Relaxed structures: AlAs0.75Sb0.25/In0.3125Al0.6875As on In0.3125Al0.6875As(110)

Each layer is strained to the substrate's lattice, and an alloy is one quasirandom cell.

Bulk AlAs0.75Sb0.25, strained in its (110) plane (16 Al, 12 As and 4 Sb atoms), relaxed in r2SCAN+rVV10:
32
Lattice="8.1982 0 0 0 11.594 0 0 0 8.1876" pbc="T T T"
Al 0.016 0.003 1.048
As 2.033 4.317 1.073
As 6.165 4.322 1.089
Al 0.004 5.735 1.142
Al 4.094 5.715 1.125
As 2.031 10.175 1.08
As 6.168 10.173 1.078
Al 4.086 11.513 1.134
Al 6.151 2.764 2.986
As 0.015 7.281 3.045
As 4.082 7.276 3.047
As 0.017 1.422 3.056
As 4.079 1.426 3.052
Al 2.041 2.847 3.062
Al 2.034 8.694 3.052
Al 6.163 8.674 3.068
Al 0.1 5.822 4.996
Al 3.993 5.8 5.011
Al 4.1 11.536 5.001
Al 0 0.024 5.093
As 2.03 4.31 5.065
Sb 6.16 4.322 5.081
As 2.031 10.176 5.058
As 6.168 10.175 5.058
As 0.025 1.415 7.182
Sb 4.086 1.423 7.176
Al 1.956 2.97 7.168
Sb 0.014 7.268 7.182
Sb 4.083 7.269 7.181
Al 2.049 8.895 7.175
Al 6.148 8.87 7.161
Al 6.255 2.891 7.276

A superlattice of the two layers (54 Al, 56 As, 10 In and 8 Sb atoms), relaxed in r2SCAN:
128
Lattice="8.1982 0 0 0 11.594 0 0 0 32.7486" pbc="T T T"
As 6.139 4.388 0.992
Al 4.108 5.831 1.043
Al 8.186 5.824 0.997
As 2.05 10.139 0.995
As 6.146 10.103 1.022
Al 4.107 11.529 0.988
As 2.054 4.462 1.147
Al 8.188 11.526 1.065
As 4.077 1.437 2.931
Al 6.151 2.796 2.886
As 0.018 1.434 3.017
Al 2.044 2.882 3.036
As 0.012 7.319 2.96
As 4.085 7.323 3.011
Al 2.04 8.737 3.019
Al 6.157 8.703 3.059
Al 0.099 5.843 4.908
Al 3.99 5.814 4.948
Al 4.1 11.577 4.918
As 2.026 4.329 5.04
Sb 6.16 4.337 5.001
As 2.029 10.218 5.015
As 6.169 10.219 5.025
Al -0.001 0.067 5.064
As 0.022 1.455 7.14
Sb 4.085 1.458 7.103
Al 1.954 3.002 7.139
Sb 0.012 7.288 7.107
Sb 4.084 7.289 7.119
Al 2.049 8.916 7.118
Al 6.147 8.895 7.112
Al 6.254 2.928 7.217
Al 0.012 0.028 9.171
As 2.033 4.351 9.221
As 6.163 4.351 9.226
As 2.03 10.205 9.203
As 6.166 10.199 9.214
Al 4.087 11.543 9.248
Al 4.094 5.749 9.261
Al 0.002 5.768 9.274
Al 6.148 2.79 11.126
As 0.015 1.446 11.168
As 4.079 1.441 11.178
Al 2.043 2.868 11.197
As 0.016 7.322 11.179
As 4.082 7.318 11.178
Al 2.035 8.731 11.176
Al 6.162 8.709 11.209
Al 3.988 5.838 13.136
Al 0.103 5.859 13.128
Al 4.099 11.549 13.133
Al 8.197 0.043 13.192
As 2.032 4.357 13.177
Sb 6.157 4.377 13.207
As 2.028 10.19 13.194
As 6.169 10.187 13.219
As 0.02 1.529 15.182
Sb 4.089 1.517 15.246
Al 1.956 3.039 15.283
Sb 4.079 7.249 15.347
Al 6.151 8.833 15.302
Al 2.047 8.873 15.293
Al 6.255 2.956 15.411
Sb 0.019 7.238 15.367
In 8.183 0.087 17.381
As 2.036 4.309 17.422
As 2.03 10.106 17.38
As 6.161 4.281 17.488
Al 4.111 5.672 17.478
Al 8.185 5.705 17.544
As 6.175 10.016 17.456
In 4.12 0.004 17.551
As 8.197 1.612 19.498
Al 2.065 2.94 19.486
As 4.209 7.087 19.48
As 8.09 7.123 19.542
In 2.061 8.576 19.488
Al 6.138 8.593 19.464
Al 6.135 2.938 19.563
As 4.1 1.534 19.669
As 2.052 4.464 21.416
As 6.043 9.984 21.51
In 8.165 11.535 21.514
As 6.147 4.359 21.584
Al 4.129 5.779 21.553
Al 8.17 5.774 21.576
As 2.152 10.098 21.628
Al 4.132 11.553 21.568
As 4.215 1.435 23.516
As 8.094 1.518 23.579
In 2.074 2.942 23.553
Al 6.134 2.937 23.587
As 0.003 7.197 23.595
As 4.096 7.172 23.597
Al 2.065 8.597 23.575
Al 6.134 8.585 23.567
As 2.049 10.025 25.55
As 6.137 4.322 25.628
Al 4.126 5.759 25.635
Al 8.168 5.763 25.637
As 6.147 9.914 25.642
As 2.057 4.424 25.722
In 4.132 11.569 25.672
In 8.163 11.568 25.662
As 0.003 1.606 27.711
Al 6.135 2.948 27.7
Al 2.066 2.958 27.703
As 4.21 7.091 27.69
As 8.09 7.116 27.695
In 2.064 8.583 27.715
Al 6.135 8.583 27.692
As 4.099 1.526 27.798
As 2.05 4.437 29.663
Al 4.131 5.762 29.746
Al 8.167 5.767 29.736
As 6.048 10.023 29.688
Al 4.134 11.578 29.734
As 6.15 4.324 29.754
As 2.148 10.135 29.822
In 8.163 11.577 29.766
As -0.001 7.251 31.72
Al 6.132 8.651 31.749
As 4.214 1.369 31.753
In 2.076 2.896 31.783
Al 6.133 2.908 31.769
As 4.099 7.219 31.753
Al 2.065 8.65 31.773
As 8.094 1.458 31.913
